Relaxed structures: R-3m SrCN2(01-12) on I4mm Pb2ZrTiO6(110) [perovskite (100)]

3 cells of SrCN2(01-12) on 2 of Pb2ZrTiO6(110), with [01-1-1] along [1-11]; the film is strained by +4.6% and −3.0% in the plane and −0.4% along its normal. The learned potential PET-MAD placed the film on the substrate, for up to three pairs of terminations. DFT then relaxed up to 6 Å on each side of the interface, with the rest of the substrate held and the rest of the film rigid, and the same atoms of each slab alone.

The interface (18 C, 36 N, 60 O, 20 Pb, 18 Sr, 10 Ti and 10 Zr atoms), relaxed in r2SCAN+rVV10:
172
Lattice="5.7721 0 0 -0.3536 11.5387 0 0 0 50.4" pbc="T T F"
Pb 1.295 1.424 7.132
O 4.802 1.561 7.103
Pb 1.118 7.194 7.132
O 4.625 7.33 7.103
O 1.714 3.699 7.233
Pb 4.099 3.858 7.202
O 1.538 9.468 7.233
Pb 3.922 9.628 7.202
O -0.028 5.157 8.994
O 2.815 5.531 9.021
O -0.205 10.926 8.994
O 2.638 11.301 9.021
Zr 4.496 1.129 9.098
Ti 1.473 4.09 9.054
Zr 4.319 6.898 9.098
Ti 1.296 9.859 9.054
O 0.628 2.261 9.198
O 3.434 2.858 9.153
O 0.451 8.031 9.198
O 3.257 8.627 9.153
O 1.745 3.916 11.066
O 1.569 9.685 11.066
O 4.719 1.111 11.187
Pb 1.432 1.33 11.211
Pb 4.185 4.093 11.158
O 4.542 6.881 11.187
Pb 1.255 7.1 11.211
Pb 4.008 9.862 11.158
Ti 4.495 1.239 13.144
O 0.276 2.449 13.144
O 3.178 2.515 13.144
Zr 1.508 4.136 13.144
O 3.156 5.418 13.144
O 0.105 5.496 13.144
Ti 4.318 7.008 13.144
O 0.1 8.218 13.144
O 3.002 8.285 13.144
Zr 1.331 9.905 13.144
O 2.979 11.188 13.144
O -0.072 11.265 13.144
O 4.691 1.049 15.094
O 4.514 6.818 15.094
Pb 1.448 1.395 15.153
O 1.716 3.934 15.212
Pb 4.246 4.279 15.153
Pb 1.271 7.164 15.153
O 1.539 9.703 15.212
Pb 4.069 10.049 15.153
Zr 4.482 1.251 17.163
O 0.358 2.534 17.163
O 3.08 2.611 17.163
Ti 1.52 4.124 17.163
O 3.074 5.334 17.163
O 0.204 5.4 17.163
Zr 4.305 7.021 17.163
O 0.182 8.303 17.163
O 2.903 8.38 17.163
Ti 1.343 9.893 17.163
O 2.897 11.103 17.163
O 0.027 11.169 17.163
O 1.716 3.934 19.113
O 1.539 9.703 19.113
O 4.691 1.049 19.231
Pb 1.448 1.395 19.172
Pb 4.246 4.279 19.172
O 4.514 6.818 19.231
Pb 1.271 7.164 19.172
Pb 4.069 10.049 19.172
O 3.162 2.502 21.108
Zr 1.532 4.147 21.114
O 3.179 5.401 21.074
O 2.944 11.208 21.087
Ti 4.416 1.177 21.183
Ti 4.313 7.071 21.192
O 0.047 8.248 21.174
O 2.967 8.287 21.154
Zr 1.348 9.855 21.223
O 0.241 2.492 21.261
O 0.083 5.465 21.261
O -0.005 11.315 21.275
Pb 4.452 4.274 22.911
Pb 1.315 1.206 23.046
O 4.519 1.113 23.171
O 1.92 3.977 23.152
O 4.282 6.78 23.154
O 1.585 9.822 23.347
Pb 1.506 7.189 23.557
Pb 4.062 9.847 23.739
O 0.234 2.701 24.947
Ti 1.563 4.038 24.883
O 0.268 5.431 24.915
O 0.092 8.388 25.083
O -0.088 11.251 25.125
Zr 4.426 1.408 25.175
Zr 4.434 6.763 25.204
Ti 1.206 10.024 25.235
O 2.945 5.341 25.436
O 2.974 8.252 25.35
O 2.933 2.685 25.479
O 2.783 11.193 25.484
N 4.834 1.774 27.442
N 1.017 9.798 27.41
N 4.726 6.337 27.462
Sr 3.253 4.024 27.628
C 0.229 1.975 27.814
C 0.111 6.051 27.814
C -0.178 9.804 27.758
Sr 2.685 7.888 27.867
Sr 2.957 0.158 28.012
N 1.21 5.76 28.248
N 4.449 9.815 28.151
N 1.334 2.194 28.274
N 3.819 3.993 30.226
N 3.851 0.258 30.541
N 3.591 7.711 30.463
Sr 5.623 2.142 30.661
C 2.694 4.039 30.729
Sr 5.489 5.938 30.658
Sr 5.138 9.789 30.733
C 2.425 7.853 30.811
C 2.671 0.21 30.871
N 1.47 0.15 31.137
N 1.238 8.005 31.112
N 1.567 4.081 31.218
N 5.384 2.167 33.263
N 5.266 6.013 33.263
N 5.148 9.859 33.263
Sr 1.443 0.17 33.781
C 4.269 2.093 33.78
Sr 1.325 4.016 33.781
C 4.151 5.939 33.78
Sr 1.207 7.862 33.781
C 4.033 9.785 33.78
N 3.154 2.022 34.298
N 3.036 5.868 34.298
N 2.918 9.714 34.298
N 1.143 0.243 36.37
N 1.025 4.09 36.37
N 0.907 7.936 36.37
C 0.028 0.169 36.887
Sr 2.856 2.093 36.888
C -0.09 4.016 36.887
Sr 2.738 5.939 36.888
C -0.208 7.862 36.887
Sr 2.62 9.785 36.888
N 4.685 0.098 37.405
N 4.567 3.945 37.405
N 4.449 7.791 37.405
N 2.745 2.031 39.533
N 2.627 5.878 39.533
N 2.51 9.724 39.533
C 1.586 2.084 39.936
C 1.468 5.93 39.936
C 1.35 9.776 39.936
Sr 4.519 0.164 40.019
Sr 4.401 4.01 40.019
Sr 4.284 7.856 40.019
N 0.427 2.139 40.336
N 0.309 5.985 40.336
N 0.191 9.832 40.336
N 4.619 0.171 42.706
N 4.501 4.017 42.706
N 4.383 7.864 42.706
Sr 0.516 2.152 42.909
Sr 0.399 5.998 42.909
Sr 0.281 9.844 42.909
C 3.41 0.226 42.97
C 3.292 4.072 42.97
C 3.174 7.919 42.97
N 2.21 0.283 43.184
N 2.092 4.129 43.184
N 1.975 7.975 43.184

The strained slab of R-3m SrCN2(01-12) alone (18 C, 36 N and 18 Sr atoms), relaxed in r2SCAN+rVV10:
72
Lattice="5.7721 0 0 -0.3536 11.5387 0 0 0 28.8" pbc="T T F"
N 2.075 2.003 6.59
N 1.957 5.85 6.59
N 1.84 9.696 6.59
C 0.872 2.057 6.799
C 0.754 5.903 6.799
C 0.637 9.749 6.799
Sr 3.765 0.132 6.852
Sr 3.647 3.978 6.853
Sr 3.529 7.824 6.852
N 5.431 2.111 7.042
N 5.313 5.957 7.042
N 5.195 9.803 7.042
N 3.897 0.141 9.416
N 3.779 3.987 9.416
N 3.662 7.833 9.416
Sr 5.576 2.116 9.73
Sr 5.459 5.962 9.73
Sr 5.341 9.808 9.73
C 2.736 0.193 9.818
C 2.618 4.039 9.818
C 2.5 7.885 9.818
N 1.571 0.243 10.212
N 1.453 4.09 10.212
N 1.335 7.936 10.212
N 5.392 2.181 12.326
N 5.274 6.027 12.326
N 5.157 9.873 12.326
Sr 1.451 0.184 12.845
C 4.277 2.107 12.844
Sr 1.334 4.03 12.845
C 4.16 5.953 12.844
Sr 1.216 7.876 12.845
C 4.042 9.799 12.844
N 3.163 2.036 13.362
N 3.045 5.882 13.362
N 2.927 9.728 13.362
N 1.152 0.258 15.433
N 1.034 4.104 15.433
N 0.916 7.95 15.433
C 0.037 0.184 15.951
Sr 2.865 2.107 15.952
C -0.081 4.03 15.951
Sr 2.747 5.953 15.952
C -0.199 7.876 15.951
Sr 2.629 9.799 15.952
N 4.694 0.113 16.469
N 4.576 3.959 16.469
N 4.458 7.805 16.469
N 2.754 2.046 18.596
N 2.636 5.892 18.596
N 2.518 9.738 18.596
C 1.595 2.098 18.999
C 1.477 5.944 18.999
C 1.359 9.791 18.999
Sr 4.528 0.178 19.082
Sr 4.41 4.024 19.082
Sr 4.292 7.87 19.082
N 0.436 2.153 19.4
N 0.318 6 19.4
N 0.2 9.846 19.4
N 4.628 0.185 21.77
N 4.51 4.032 21.77
N 4.392 7.878 21.77
C 3.418 0.24 22.034
Sr 0.525 2.166 21.973
C 3.3 4.087 22.034
Sr 0.407 6.012 21.973
C 3.182 7.933 22.034
Sr 0.289 9.859 21.973
N 2.219 0.297 22.248
N 2.101 4.143 22.248
N 1.983 7.989 22.248

The interface (18 C, 36 N, 60 O, 20 Pb, 18 Sr, 10 Ti and 10 Zr atoms), relaxed in r2SCAN+rVV10:
172
Lattice="5.7721 0 0 -0.3536 11.5387 0 0 0 50.4" pbc="T T F"
O 0.216 2.483 7.028
O 3.113 5.479 7.036
O 0.039 8.253 7.028
O 2.937 11.248 7.036
O 3.178 2.519 7.114
Zr 1.514 4.131 7.111
O 0.097 5.491 7.092
O 3.001 8.288 7.114
Zr 1.337 9.9 7.111
O -0.08 11.26 7.092
Ti 4.5 1.241 7.211
Ti 4.323 7.011 7.211
Pb 1.519 1.359 8.904
Pb 4.305 4.229 8.879
Pb 1.342 7.129 8.904
Pb 4.128 9.998 8.879
O 4.66 1.079 9.006
O 4.483 6.848 9.006
O 1.671 3.965 9.059
O 1.494 9.734 9.059
O 3.076 2.59 11.039
O 2.899 8.36 11.039
Zr 4.483 1.246 11.087
O 0.354 2.541 11.076
Ti 1.515 4.126 11.079
O 3.079 5.32 11.073
O 0.221 5.396 11.062
Zr 4.306 7.015 11.087
O 0.177 8.31 11.076
Ti 1.338 9.896 11.079
O 2.903 11.089 11.073
O 0.044 11.165 11.062
O 1.716 3.934 13.004
O 1.539 9.703 13.004
O 4.691 1.049 13.121
Pb 1.448 1.395 13.063
Pb 4.246 4.279 13.063
O 4.514 6.818 13.121
Pb 1.271 7.164 13.063
Pb 4.069 10.049 13.063
Ti 4.495 1.239 15.072
O 0.276 2.449 15.072
O 3.178 2.515 15.072
Zr 1.508 4.136 15.072
O 3.156 5.418 15.072
O 0.105 5.496 15.072
Ti 4.318 7.008 15.072
O 0.1 8.218 15.072
O 3.002 8.285 15.072
Zr 1.331 9.905 15.072
O 2.979 11.188 15.072
O -0.072 11.265 15.072
O 4.691 1.049 17.022
O 4.514 6.818 17.022
Pb 1.448 1.395 17.081
O 1.716 3.934 17.14
Pb 4.246 4.279 17.081
Pb 1.271 7.164 17.081
O 1.539 9.703 17.14
Pb 4.069 10.049 17.081
Zr 4.482 1.251 19.09
O 0.358 2.534 19.09
O 3.08 2.611 19.09
Ti 1.52 4.124 19.09
O 3.074 5.334 19.09
O 0.204 5.4 19.09
Zr 4.305 7.021 19.09
O 0.182 8.303 19.09
O 2.903 8.38 19.09
Ti 1.343 9.893 19.09
O 2.897 11.103 19.09
O 0.027 11.169 19.09
O 1.738 3.983 21.048
Pb 4.197 4.198 21.032
O 1.533 9.695 21.046
Pb 4.069 10.013 21
O 4.735 1.049 21.13
Pb 1.412 1.328 21.088
Pb 1.221 7.088 21.077
O 4.56 6.854 21.18
O 3.152 11.023 22.941
O 3.323 5.269 23.03
Ti 4.422 1.208 23.108
O 2.998 2.351 23.083
O 0.119 2.588 23.134
Ti 4.208 6.974 23.137
O 0.192 11.458 23.054
Zr 1.552 4.05 23.181
O 0.386 5.695 23.176
O 2.818 8.143 23.191
Zr 1.379 9.867 23.15
O -0.042 8.355 23.276
O 4.675 0.872 24.922
Pb 1.197 1.163 24.916
Pb 0.922 6.97 24.943
O 4.44 6.684 25.012
Pb 4.018 10.072 25.067
O 1.916 4.104 25.211
Pb 4.181 4.37 25.188
O 1.727 10.233 25.191
Sr 1.938 3.307 27.741
N 3.765 5.121 27.703
N 3.687 9.24 27.715
N 3.654 1.442 27.814
Sr 1.776 10.936 27.797
C 4.865 1.354 27.887
C 4.877 9.025 27.946
N 0.33 1.266 28
C 4.963 5.251 27.955
Sr 2.253 7.15 28.108
N 0.39 5.357 28.188
N 0.292 8.823 28.183
N 1.951 3.281 30.408
N 1.715 10.971 30.438
N 1.86 7.139 30.635
Sr 0.264 1.311 30.75
C 3.105 3.237 30.83
Sr 0.202 5.139 30.844
Sr 0.072 9.02 30.842
C 2.871 10.922 30.853
C 3.039 7.08 30.974
N 4.262 3.198 31.255
N 4.227 7.024 31.284
N 4.031 10.87 31.266
N 0.46 1.254 33.389
N 0.342 5.1 33.389
N 0.224 8.947 33.389
C 1.575 1.328 33.906
Sr 4.401 3.251 33.907
C 1.457 5.174 33.906
Sr 4.283 7.098 33.907
C 1.339 9.021 33.906
Sr 4.165 10.944 33.907
N 2.69 1.399 34.424
N 2.572 5.245 34.424
N 2.454 9.092 34.424
N 4.701 3.177 36.495
N 4.583 7.023 36.495
N 4.465 10.87 36.495
Sr 2.987 1.328 37.014
C 0.044 3.251 37.013
Sr 2.869 5.174 37.014
C -0.074 7.098 37.013
Sr 2.752 9.021 37.014
C -0.192 10.944 37.013
N 1.158 3.322 37.531
N 1.041 7.169 37.531
N 0.923 11.015 37.531
N 3.098 1.389 39.658
N 2.98 5.235 39.658
N 2.862 9.082 39.658
C 4.258 1.337 40.061
Sr 1.324 3.257 40.145
C 4.14 5.183 40.061
Sr 1.206 7.103 40.145
C 4.022 9.029 40.061
Sr 1.089 10.95 40.145
N 5.416 1.282 40.462
N 5.298 5.128 40.462
N 5.181 8.974 40.462
N 1.225 3.25 42.832
N 1.107 7.096 42.832
N 0.989 10.942 42.832
Sr 5.327 1.269 43.035
Sr 5.209 5.115 43.035
Sr 5.091 8.961 43.035
C 2.434 3.194 43.096
C 2.316 7.041 43.096
C 2.198 10.887 43.096
N 3.633 3.138 43.31
N 3.515 6.984 43.31
N 3.398 10.831 43.31
